Relaxed structures: amorphous Si86La14 oxynitride with 6% N

A learned potential made each cell by melting and quenching, and DFT then relaxed it at 0 K.

A cell of the glass, with its volume free (La4N4O60Si30), relaxed in r2SCAN+rVV10:
98
Lattice="11.4023 0 0 0 11.4023 0 0 0 11.4023" pbc="T T T"
O 2.034 2.944 0.112
O 5.806 1.636 0.379
Si 1.42 4.354 0.745
O 2.628 5.477 0.72
O 8.175 5.548 0.662
O 4.73 10.828 1.134
La 7.746 2.846 1.238
O 0.671 9.322 1.396
Si 5.667 0.564 1.672
O 6.201 4.323 1.688
O 7.298 0.23 1.857
Si 7.153 5.591 1.945
O 0.812 3.94 2.142
O 6.521 7.03 2.25
O 1.101 0.147 2.566
Si 1.144 9.983 2.805
O 5.479 1.614 2.93
O 8.227 4.968 3.049
O 2.588 9.329 3.239
O 6.537 9.624 3.166
O 9.111 10.217 3.298
Si 7.62 10.832 3.303
La 0.714 2.125 3.546
Si 6.286 8.066 3.495
O 4.756 7.944 3.991
O 0.112 9.47 4.004
Si 6.219 1.778 4.42
O 2.332 6.994 4.442
Si 3.233 8.38 4.38
N 7.392 0.563 4.532
O 2.63 1.612 4.508
O 9.64 3.174 4.517
Si 8.412 4.216 4.478
O 7.489 7.666 4.505
Si 10.225 10.3 4.496
O 10.623 0.46 4.705
O 7.065 3.218 4.651
O 1.507 4.508 5.485
O 5.088 1.745 5.558
O 8.63 5.421 5.564
Si 2.344 5.944 5.655
Si 3.497 1.499 5.824
Si 7.749 6.785 5.832
O 3.271 9.064 5.842
O 9.441 9.936 5.899
La 9.076 1.401 5.996
O 3.866 5.543 5.987
O 6.321 6.139 6.118
O 3.323 0.138 6.674
O 2.978 2.718 6.802
Si 1.57 3.477 6.779
O 0.391 2.305 6.878
Si 5.104 5.665 6.996
O 1.827 6.674 7.009
O 8.282 7.787 6.959
Si 2.991 10.016 7.145
Si 9.083 9.163 7.359
O 5.324 4.167 7.584
O 1.424 9.909 7.557
O 1.264 4.378 8.077
O 7.961 10.258 8.085
O 10.957 0.123 8.237
O 7.829 1.507 8.161
O 5.006 6.649 8.274
Si 0.052 1.636 8.37
Si 1.562 5.941 8.419
N 10.32 8.914 8.353
O 3.856 9.655 8.448
Si 0.14 9.946 8.557
O 10.158 2.505 8.856
Si 7.595 0.073 9.046
Si 4.859 3.662 9.03
O 0.319 6.658 9.072
O 5.652 2.288 9.273
O 3.322 3.284 9.271
O 1.294 1.642 9.368
Si 8.661 2.271 9.455
O 2.716 5.977 9.533
O 6.092 11.259 9.748
O 9.539 5.735 9.842
Si 5.475 6.332 9.821
O 7.099 6.308 9.812
O 0.74 9.806 10.142
Si 2.542 2.234 10.18
O 5.188 4.747 10.158
O 8.497 0.797 10.275
Si 5.26 1.165 10.319
N 8.069 3.537 10.344
O 3.632 0.975 10.402
Si 8.152 5.247 10.448
Si 10.941 6.218 10.399
La 3.972 9.57 10.642
N 4.616 7.253 10.922
Si 3.073 6.577 11.017
O 0.27 4.97 11.143
O 2.147 7.949 11.209
O 10.913 7.558 11.316
Si 0.667 8.688 11.343

A cell of the glass, with its volume free (La6N4O63Si30), relaxed in r2SCAN+rVV10:
103
Lattice="11.4456 0 0 0 11.4456 0 0 0 11.4456" pbc="T T T"
Si 7.942 10.254 0.03
O 1.602 7.751 0.098
O 4.22 7.171 0.218
Si 10.669 0.078 0.341
O 7.613 8.733 0.361
O 10.352 1.617 0.469
O 6.131 4.739 0.835
Si 7.678 4.259 1.006
O 11.128 6.133 1.041
La 6.279 7.159 1.045
Si 0.629 7.407 1.319
O 7.523 11.186 1.331
O 8.45 5.691 1.429
Si 3.467 10.504 1.417
O 11.037 8.646 1.494
O 5.065 10.116 1.637
O 7.788 3.041 2.044
O 11.006 11.165 1.96
O 3.111 0.496 2.084
Si 9.965 5.738 2.123
O 4.182 2.963 2.249
O 2.643 9.412 2.211
Si 6.277 10.987 2.313
O 10.251 4.223 2.594
O 5.641 0.966 2.686
La 10.042 2.017 2.688
O 1.467 7.272 2.746
Si 10.835 9.709 2.672
Si 4.046 1.503 2.91
O 9.349 9.725 3.29
Si 1.906 8.689 3.438
O 9.989 6.586 3.481
O 7.431 7.789 3.563
O 6.807 10.257 3.669
O 0.533 9.507 3.807
La 6.274 3.096 3.891
O 7.362 5.107 4.045
Si 8.02 9.258 4.043
O 3.97 1.477 4.5
O 0.072 2.835 4.491
Si 7.186 6.564 4.629
O 8.587 2.497 4.676
O 2.923 8.706 4.679
La 9.894 4.734 4.959
O 5.659 6.81 5.117
O 6.653 0.981 5.501
O 8.349 9.201 5.636
O 8.309 6.653 5.837
Si 7.985 1.741 5.992
Si 0.626 2.793 6.006
O 4.406 4.641 5.957
O 2.264 2.933 6.096
Si 4.782 6.179 6.336
Si 2.969 8.482 6.308
La 4.589 0.351 6.454
O 3.369 6.911 6.507
O 0.29 1.332 6.699
Si 8.794 8.005 6.655
O 1.409 8.667 6.742
O 9.101 0.896 6.782
O 7.353 3.033 6.835
N 11.177 3.995 6.828
Si 3.464 3.635 6.926
O 10.356 7.909 7.004
N 4.095 9.436 7.091
N 4.595 2.57 7.546
O 5.759 6.307 7.634
Si 10.459 1.082 7.669
Si 0.358 8.017 7.777
Si 6.201 2.712 7.984
O 2.719 4.551 8.039
O 7.886 8.019 7.971
O 0.882 6.558 8.176
O 6.565 1.169 8.446
Si 10.625 3.864 8.408
O 10.737 11.166 8.466
O 9.195 4.706 8.635
Si 6.635 7.244 8.647
O 10.258 2.299 8.726
Si 4.369 9.274 8.756
Si 1.599 5.316 8.92
O 1.976 11.022 8.916
O 6.549 3.831 9.123
O 0.255 8.929 9.106
O 5.698 8.403 9.24
Si 0.485 10.516 9.34
N 4.58 10.957 9.27
O 0.374 4.371 9.428
O 3.178 8.394 9.502
Si 7.883 4.674 9.596
Si 5.999 0.384 9.789
O 7.257 6.214 9.773
Si 3.099 0.09 10.014
O 2.543 5.829 10.153
O 7.149 10.777 10.177
O 2.988 1.634 10.385
Si 2.937 7.33 10.727
O 5.674 1.47 10.924
O 0.448 11.014 10.877
O 8.324 3.992 10.982
La 4.335 3.215 11.289
O 9.5 10.535 11.275
O 3.063 10.551 11.334

A cell of the glass, with its volume free (La4N4O60Si30), relaxed in r2SCAN+rVV10:
98
Lattice="11.3049 0 0 0 11.3049 0 0 0 11.3049" pbc="T T T"
Si 2.485 0.906 0.062
Si 5.134 10.619 0.41
Si 7.336 6.122 0.593
O 4.99 9.041 0.642
O 2.292 4.931 0.818
O 8.161 7.498 0.85
O 5.768 6.552 0.916
Si 9.714 7.997 0.933
O 4.629 3.77 1.262
O 9.686 9.589 1.358
O 1.8 0.816 1.529
O 7.672 5 1.651
O 5.602 11.262 1.809
Si 3.311 4.462 1.986
O 10.413 7.112 2.119
O 9.004 0.651 2.402
Si 9.08 10.338 2.658
O 10.254 3.091 2.86
O 3.959 5.62 2.904
O 7.569 9.745 2.861
Si 1.799 0.58 3.131
O 2.82 3.363 3.141
Si 6.253 10.63 3.137
Si 9.061 2.028 3.268
O 1.157 5.705 3.288
La 6.205 5.048 3.353
O 7.658 2.816 3.527
Si 11.232 6.699 3.46
O 1.193 10.44 3.459
N 3.341 0.726 3.889
O 0.947 1.703 3.912
O 6.72 0.544 4.045
O 5.096 9.878 3.99
O 9.968 9.968 3.956
O 0.556 8.062 4.101
Si 3.641 2.39 4.249
Si 11.034 2.667 4.272
N 5.197 2.958 4.314
Si 0.181 9.593 4.395
Si 6.572 2.056 4.561
O 9.768 1.719 4.745
O 10.305 6.103 4.697
La 2.702 5.392 4.854
Si 4.113 10.845 4.864
O 0.126 3.832 5.312
O 5.054 6.076 5.397
O 2.817 2.768 5.666
O 3.187 9.832 5.713
O 4.923 0.419 5.994
O 7.223 2.025 6.011
Si 10.808 5.231 5.994
O 0.381 9.851 5.969
O 0.953 5.821 6.686
Si 4.861 6.498 6.933
O 4.606 8.096 7.136
Si 2.455 2.392 7.231
O 9.777 5.116 7.161
Si 3.512 9.276 7.22
Si 7.767 1.271 7.333
O 3.402 5.822 7.321
Si 0.533 9.205 7.449
O 8.517 11.152 7.387
O 1.265 1.321 7.541
Si 4.829 0.597 7.623
O 2.073 8.747 7.741
O 10.697 8.171 7.848
O 3.787 1.808 7.933
O 1.971 3.754 7.886
O 6.048 6.011 7.917
O 8.64 2.47 7.997
Si 1.958 5.373 7.983
O 4.134 10.491 8.115
N 6.315 1.022 8.303
O 0.171 10.454 8.471
O 8.082 7.616 8.641
Si 0.563 0.677 8.868
La 9.13 9.613 8.951
Si 6.816 6.778 9.128
La 10.197 5.973 9.265
O 10.507 1.33 9.38
Si 9.298 2.439 9.478
N 1.525 5.831 9.505
O 5.699 7.707 9.865
Si 6.583 1.247 9.972
O 9.773 3.837 10.023
O 1.506 0.551 10.158
O 3.98 4.634 10.168
O 8.126 1.594 10.326
O 7.407 5.749 10.289
O 5.624 2.427 10.539
O 6.263 11.082 10.645
Si 2.709 5.629 10.672
O 10.279 7.917 10.749
Si 4.369 3.296 11.011
O 3.035 2.386 11.083
O 3.414 7.059 11.083
Si 4.916 7.581 11.281
O 3.704 11.172 11.279

A cell of the glass, with its volume free (La6N4O63Si30), relaxed in r2SCAN+rVV10:
103
Lattice="11.1738 0 0 0 11.1738 0 0 0 11.1738" pbc="T T T"
Si 7.765 0.8 0.009
O 3.371 8.124 0.32
O 2.465 1.077 0.683
Si 2.937 2.682 0.714
Si 6.767 7.178 0.769
O 8.39 10.721 0.753
Si 6.11 3.056 0.948
O 1.027 7.655 0.964
La 9.901 9.025 0.956
O 4.52 2.686 1.067
O 10.369 3.104 1.133
Si 3.856 6.807 1.106
O 6.806 1.557 1.161
O 5.398 6.864 1.553
O 7.831 7.707 1.907
O 2.13 3.243 1.963
O 6.681 3.995 2.079
O 0.374 10.322 2.186
O 2.859 6.473 2.336
La 0.336 1.59 2.378
Si 1.278 7.166 2.543
O 6.067 9.732 2.535
O 10.625 7.405 2.837
La 4.939 0.444 2.947
Si 7.219 8.772 3.027
O 2.854 10.803 3.053
Si 1.498 10.009 3.338
O 8.628 9.593 3.398
O 0.915 5.745 3.45
O 9.428 1.114 3.558
O 1.691 8.398 3.601
La 8.016 3.271 3.699
O 9.441 5.026 3.786
Si 10.534 6.147 3.884
La 2.722 4.28 4.002
O 6.677 7.823 4.225
Si 8.783 10.99 4.243
O 5.225 2.375 4.264
O 7.201 0.235 4.549
O 1.218 2.191 4.537
O 4.75 4.908 4.459
O 0.895 10.693 4.718
Si 5.325 3.648 5.307
Si 1.248 0.918 5.53
O 10.776 6.565 5.496
O 4.9 10.826 5.535
O 9.407 10.602 5.686
N 6.918 3.795 5.828
Si 6.93 7.822 5.804
Si 6.479 10.87 5.924
O 8.436 7.313 6.037
O 2.695 0.78 6.215
O 2.246 5.379 6.343
O 6.909 9.368 6.292
O 4.089 3.444 6.45
O 5.883 6.864 6.61
O 0.127 0.927 6.715
Si 9.605 6.432 6.664
Si 3.709 10.809 6.7
La 1.654 7.629 6.789
O 3.026 9.355 6.816
O 9.157 4.919 6.954
O 6.856 0.744 7.057
Si 10.2 10.969 7.055
Si 7.732 4.088 7.244
Si 2.937 4.235 7.277
O 10.888 9.6 7.668
O 1.84 3.178 7.86
O 10.374 7.158 7.924
O 4.456 0.168 8.036
O 8.181 2.737 8.049
O 9.181 0.353 8.157
Si 6.227 6.503 8.171
Si 7.804 1.194 8.306
N 6.914 4.981 8.48
O 7.435 7.492 8.541
O 3.543 4.953 8.578
Si 10.303 8.566 8.864
O 6.15 9.634 8.901
O 4.996 6.909 9.138
O 2.007 0.954 9.329
Si 1.558 2.528 9.311
Si 5.44 11.024 9.294
O 2.358 7.207 9.415
Si 7.38 8.763 9.541
Si 3.639 6.169 9.602
N 6.842 0.789 9.69
N 9.003 9.091 9.723
O 0.029 2.768 9.764
O 0.269 8.318 9.984
Si 7.48 4.691 10.088
O 9.049 4.285 10.223
O 2.529 3.238 10.433
Si 2.712 0.104 10.539
O 4.344 11.104 10.516
O 8.984 1.72 10.632
O 6.457 3.558 10.638
O 1.943 9.895 10.634
Si 1.83 8.243 10.74
Si 9.934 3.025 10.765
O 6.663 8.436 10.965
O 3.743 5.627 11.129
O 7.348 5.97 11.075

A cell of the glass, with its volume free (La4N4O60Si30), relaxed in r2SCAN+rVV10:
98
Lattice="11.2812 0 0 0 11.2812 0 0 0 11.2812" pbc="T T T"
Si 1.542 7.099 0.07
O 0.746 1.917 0.15
Si 2.297 2.306 0.319
O 2.293 3.952 0.306
O 1.17 8.611 0.407
Si 1.02 10.242 0.373
O 10.716 10.607 0.419
Si 1.037 4.78 0.972
Si 9.288 10.121 0.987
Si 5.373 10.346 0.953
O 6.041 8.895 1.227
O 4.294 6.974 1.397
O 1.946 6.18 1.508
N 6.947 6.218 1.513
O 3.883 10.439 1.545
O 6.247 0.195 1.694
O 2.908 1.724 1.715
O 1.457 10.901 1.813
O 8.809 0.111 1.931
Si 5.785 7.439 1.862
O 9.291 8.828 1.902
O 0.179 3.978 2.003
La 10.941 1.719 2.19
Si 2.929 0.198 2.369
Si 3.248 6.55 2.54
O 9.47 6.404 2.642
Si 7.387 0.213 2.817
Si 8.038 5.669 2.773
O 8.033 4.05 2.854
Si 9.761 7.936 3.197
O 0.099 8.065 3.186
O 2.592 7.722 3.425
O 7.388 1.622 3.542
O 3.702 5.326 3.457
O 5.553 7.595 3.46
O 7.233 10.248 3.819
O 3.178 0.297 3.914
Si 7.993 3.01 4.12
O 7.537 6.145 4.24
Si 1.168 7.427 4.175
O 0.396 1.283 4.321
O 9.577 2.694 4.346
O 0.967 5.796 4.358
N 9.154 8.415 4.658
Si 6.239 6.928 4.768
Si 7.828 9.318 5.027
Si 3.888 5.239 5.111
Si 10.781 2.141 5.362
O 7.107 3.457 5.379
O 5.399 5.749 5.436
O 3.427 3.829 5.604
Si 0.243 4.969 5.611
O 9.978 5.359 5.568
O 1.126 8.043 5.699
O 6.712 8.207 5.654
La 3.022 1.615 5.811
O 3.163 6.503 5.826
N 0.462 3.358 6.04
O 5.223 1.75 6.335
O 8.026 10.305 6.298
O 10.01 1.299 6.52
Si 6.368 2.785 6.727
Si 1.932 7.016 6.689
La 9.001 6.805 6.863
O 0.954 5.739 6.971
O 7.645 2.13 7.48
O 5.776 3.904 7.77
Si 9.105 1.581 7.86
O 7.151 6.139 7.86
Si 7.809 10.324 7.883
O 2.457 7.71 8.028
O 1.741 1.396 8.168
O 6.247 10.452 8.234
O 8.784 0.132 8.544
La 0.514 3.533 8.516
O 8.331 8.884 8.498
Si 5.997 5.295 8.565
O 4.528 6.066 8.612
O 3.722 11.056 8.62
O 9.927 2.527 8.847
O 10.219 5.539 8.755
Si 3.664 7.34 9.064
O 4.597 8.631 9.243
Si 4.978 10.2 9.177
Si 2.511 0.607 9.336
Si 8.453 8.484 10.072
O 6.367 5.063 10.181
Si 10.132 6.084 10.248
O 9.882 7.723 10.225
O 3.154 1.732 10.349
O 1.732 10.784 10.308
O 2.827 7.01 10.416
O 7.287 7.458 10.463
O 5.354 10.67 10.668
O 8.358 9.825 10.98
O 8.887 5.427 11.091
N 0.355 5.877 11.075
Si 7.341 5.956 11.117

A cell of the glass, with its volume free (La5N3O61Si29), relaxed in r2SCAN+rVV10:
98
Lattice="11.3052 0 0 0 11.3052 0 0 0 11.3052" pbc="T T T"
Si 0.907 7.583 0.103
Si 9.547 1.254 0.187
O 5.41 9.449 0.257
Si 4.898 10.981 0.344
O 2.065 2.349 0.423
O 10.934 6.729 0.609
O 9.483 4.677 0.851
O 6.975 7.452 0.879
O 5.918 0.667 1.039
O 3.447 10.969 1.083
O 0.735 4.356 1.323
O 1.398 8.514 1.306
Si 10.824 5.384 1.479
O 9.397 0.829 1.719
Si 1.549 3.011 1.841
Si 6.584 7.242 2.438
O 2.871 3.703 2.544
La 7.271 1.689 2.597
O 4.982 7.515 2.677
Si 3.22 10.964 2.668
O 0.695 2.043 2.751
O 6.818 5.618 2.753
Si 1.272 8.885 2.886
O 10.823 5.807 3.047
O 1.689 10.494 2.966
O 3.454 1.087 3.355
O 7.566 8.039 3.416
O 4.286 9.965 3.406
O 11.093 8.897 3.464
O 2.499 8.093 3.625
La 10.596 0.281 3.666
Si 4.122 8.336 3.811
O 7.447 0.074 3.979
Si 2.868 4.193 4.073
O 9.149 2.421 4.177
Si 7.208 5.191 4.246
O 1.881 5.442 4.303
O 6.703 3.642 4.535
O 8.813 5.06 4.48
Si 0.296 5.62 4.471
O 4.353 4.543 4.59
Si 3.346 1.461 4.937
La 9.332 8.013 4.906
O 11.185 3.989 4.976
N 2.393 2.884 5.082
Si 9.479 3.676 5.055
O 4.916 1.938 5.202
N 4.799 8.27 5.313
Si 5.314 3.504 5.382
O 6.631 6.098 5.416
La 6.125 10.404 5.436
O 0.034 1.358 5.472
O 11.047 6.606 5.537
Si 0.831 2.698 5.653
O 9.9 10.166 5.764
O 2.936 0.279 5.905
Si 5.968 7.425 6.147
O 7.216 8.47 6.341
O 9.331 3.803 6.665
O 5.372 3.852 6.932
O 0.829 2.779 7.284
Si 10.328 10.08 7.298
O 5.38 6.798 7.523
O 10.958 8.605 7.622
O 5.223 11.26 7.604
O 0.204 11.198 7.713
Si 0.149 1.502 8.061
O 7.478 2.866 8.126
Si 9.032 3.225 8.131
O 2.24 8.786 8.13
La 2.853 10.848 8.069
O 9.024 10.26 8.236
O 9.901 1.861 8.316
Si 6.012 3.485 8.373
O 1.076 6.407 8.54
Si 0.882 8.036 8.539
Si 5.618 0.649 8.998
O 5.233 2.236 9.033
Si 5.112 6.197 8.975
O 3.587 5.638 9.105
O 6.02 4.845 9.23
O 1.216 1.469 9.34
O 9.313 4.201 9.421
O 7.109 0.291 9.455
Si 2.046 5.61 9.599
Si 8.286 10.497 9.642
O 1.437 4.108 9.827
O 5.553 7.344 10.018
O 4.516 0.04 10.066
O 0.512 8.451 10.097
O 7.638 9.113 10.199
Si 1.071 2.655 10.495
O 9.384 11.218 10.603
Si 9.453 3.605 10.941
N 10.737 2.449 10.999
O 2.034 6.489 10.974
Si 6.409 8.339 10.966
O 8.333 2.432 11.286
